Relaxed structures: P63/mmc C(0001) on F-43m ZnS(110)

15 cells of C(0001) on 4 of ZnS(110), with [11-20] along [1-10]; the film is strained by +3.1% and +1.0% in the plane and +0.4% along its normal. The learned potential PET-MAD placed the film on the substrate, for up to three pairs of terminations. DFT then relaxed up to 6 Å on each side of the interface, with the rest of the substrate held and the rest of the film rigid, and the same atoms of each slab alone.

The interface (C120S40Zn40), relaxed in r2SCAN+rVV10:
200
Lattice="-7.595 0 0 -3.7975 -10.7409 0 0 0 44.8" pbc="T T F"
S -7.597 -6.62 6.761
S -3.799 -6.62 6.761
S -7.597 -1.25 6.761
S -3.799 -1.25 6.761
Zn -9.497 -7.673 7.326
Zn -5.699 -7.673 7.326
Zn -5.699 -2.303 7.326
Zn -1.902 -2.303 7.326
Zn -7.593 -5.375 8.701
Zn -3.796 -5.375 8.701
Zn -7.593 -0.004 8.701
Zn -3.796 -0.004 8.701
S -9.493 -9.398 8.803
S -5.695 -9.398 8.803
S -5.695 -4.027 8.803
S -1.898 -4.027 8.803
Zn -9.493 -8.045 10.709
Zn -5.695 -8.045 10.709
S -7.594 -6.694 10.66
S -3.796 -6.694 10.66
Zn -5.695 -2.675 10.709
Zn -1.898 -2.675 10.709
S -7.594 -1.323 10.66
S -3.796 -1.323 10.66
S -9.494 -9.398 12.58
S -5.696 -9.398 12.58
Zn -7.595 -5.37 12.58
Zn -3.798 -5.37 12.58
S -5.696 -4.028 12.58
S -1.899 -4.028 12.58
Zn -3.798 0 12.58
Zn 0 0 12.58
Zn -9.494 -8.056 14.478
Zn -5.696 -8.056 14.478
S -7.595 -6.713 14.478
S -3.798 -6.713 14.478
Zn -5.696 -2.685 14.478
Zn -1.899 -2.685 14.478
S -7.595 -1.343 14.478
S -3.798 -1.343 14.478
S -9.494 -9.398 16.377
S -5.696 -9.398 16.377
Zn -7.595 -5.37 16.377
Zn -3.798 -5.37 16.377
S -5.696 -4.028 16.377
S -1.899 -4.028 16.377
Zn -3.798 0 16.377
Zn 0 0 16.377
Zn -9.494 -8.056 18.276
Zn -5.696 -8.056 18.276
S -7.595 -6.713 18.276
S -3.798 -6.713 18.276
Zn -5.696 -2.685 18.276
Zn -1.899 -2.685 18.276
S -7.595 -1.343 18.276
S -3.798 -1.343 18.276
Zn -7.595 -10.73 20.16
Zn -3.796 -10.731 20.159
S -9.493 -9.378 20.198
S -5.695 -9.38 20.196
Zn -7.594 -5.365 20.163
Zn -3.797 -5.366 20.164
S -5.695 -4.014 20.196
S -1.898 -4.015 20.194
S -7.594 -6.715 22.079
S -3.796 -6.712 22.083
S -7.596 -1.351 22.067
S -3.797 -1.347 22.069
Zn -9.494 -8.069 22.174
Zn -5.694 -8.069 22.17
Zn -5.695 -2.702 22.167
Zn -1.9 -2.702 22.164
Zn -7.592 -10.396 23.595
Zn -3.796 -10.398 23.591
Zn -7.595 -5.018 23.6
Zn -3.798 -5.014 23.605
S -9.494 -9.315 24.123
S -5.693 -9.312 24.121
S -5.699 -3.93 24.129
S -1.898 -3.93 24.124
C -9.783 -10.668 27.436
C -7.253 -10.665 27.443
C -4.717 -10.667 27.445
C -11.047 -9.952 27.438
C -8.518 -9.952 27.447
C -8.518 -8.517 27.448
C -3.457 -8.518 27.437
C -9.784 -7.808 27.436
C -7.253 -7.805 27.444
C -4.722 -7.805 27.443
C -9.783 -6.373 27.432
C -7.251 -6.37 27.433
C -4.718 -6.369 27.434
C -8.517 -5.657 27.437
C -5.985 -5.658 27.438
C -3.451 -5.655 27.433
C -8.516 -4.221 27.449
C -3.454 -4.22 27.445
C -7.249 -3.509 27.448
C -2.187 -3.51 27.45
C -7.256 -2.073 27.436
C -4.722 -2.075 27.442
C -2.192 -2.076 27.439
C -5.988 -1.363 27.437
C -3.456 -1.361 27.436
C -0.927 -1.362 27.437
C -5.984 -9.956 27.45
C -5.988 -8.52 27.45
C -5.985 -4.224 27.451
C -4.72 -3.509 27.45
C -11.033 -9.933 30.844
C -8.501 -9.937 30.842
C -5.969 -9.936 30.84
C -9.765 -9.221 30.847
C -7.234 -9.223 30.844
C -4.704 -9.222 30.849
C -9.767 -7.786 30.844
C -7.234 -7.786 30.838
C -4.702 -7.787 30.846
C -8.501 -7.074 30.841
C -5.966 -7.075 30.841
C -3.437 -7.075 30.848
C -8.498 -5.638 30.846
C -5.969 -5.639 30.847
C -3.435 -5.64 30.838
C -7.234 -4.924 30.847
C -4.701 -4.926 30.844
C -2.169 -4.926 30.839
C -7.234 -3.491 30.847
C -4.703 -3.489 30.846
C -2.173 -3.49 30.847
C -8.5 -2.781 30.846
C -5.969 -2.779 30.843
C -3.437 -2.775 30.843
C -5.969 -1.344 30.836
C -3.437 -1.34 30.846
C -0.905 -1.344 30.84
C -7.234 -0.629 30.836
C -4.703 -0.631 30.845
C -2.17 -0.63 30.847
C -9.803 -10.712 34.218
C -7.272 -10.712 34.218
C -4.74 -10.712 34.218
C -11.069 -9.998 34.218
C -8.537 -9.998 34.218
C -6.006 -9.998 34.218
C -8.537 -8.563 34.218
C -6.006 -8.563 34.218
C -3.474 -8.563 34.218
C -9.803 -7.849 34.218
C -7.272 -7.849 34.218
C -4.74 -7.849 34.218
C -9.803 -6.415 34.218
C -7.272 -6.415 34.218
C -4.74 -6.415 34.218
C -8.537 -5.701 34.218
C -6.006 -5.701 34.218
C -3.474 -5.701 34.218
C -8.537 -4.267 34.218
C -6.006 -4.267 34.218
C -3.474 -4.267 34.218
C -7.272 -3.553 34.218
C -4.74 -3.553 34.218
C -2.208 -3.553 34.218
C -7.272 -2.119 34.218
C -4.74 -2.119 34.218
C -2.208 -2.119 34.218
C -6.006 -1.405 34.218
C -3.474 -1.405 34.218
C -0.943 -1.405 34.218
C -11.09 -10.056 37.758
C -8.558 -10.056 37.758
C -6.026 -10.056 37.758
C -9.824 -9.342 37.758
C -7.292 -9.342 37.758
C -4.761 -9.342 37.758
C -9.824 -7.908 37.758
C -7.292 -7.908 37.758
C -4.761 -7.908 37.758
C -8.558 -7.194 37.758
C -6.026 -7.194 37.758
C -3.495 -7.194 37.758
C -8.558 -5.76 37.758
C -6.026 -5.76 37.758
C -3.495 -5.76 37.758
C -7.292 -5.045 37.758
C -4.761 -5.045 37.758
C -2.229 -5.045 37.758
C -7.292 -3.611 37.758
C -4.761 -3.611 37.758
C -2.229 -3.611 37.758
C -8.558 -2.897 37.758
C -6.026 -2.897 37.758
C -3.495 -2.897 37.758
C -6.026 -1.463 37.758
C -3.495 -1.463 37.758
C -0.963 -1.463 37.758
C -7.292 -0.749 37.758
C -4.761 -0.749 37.758
C -2.229 -0.749 37.758
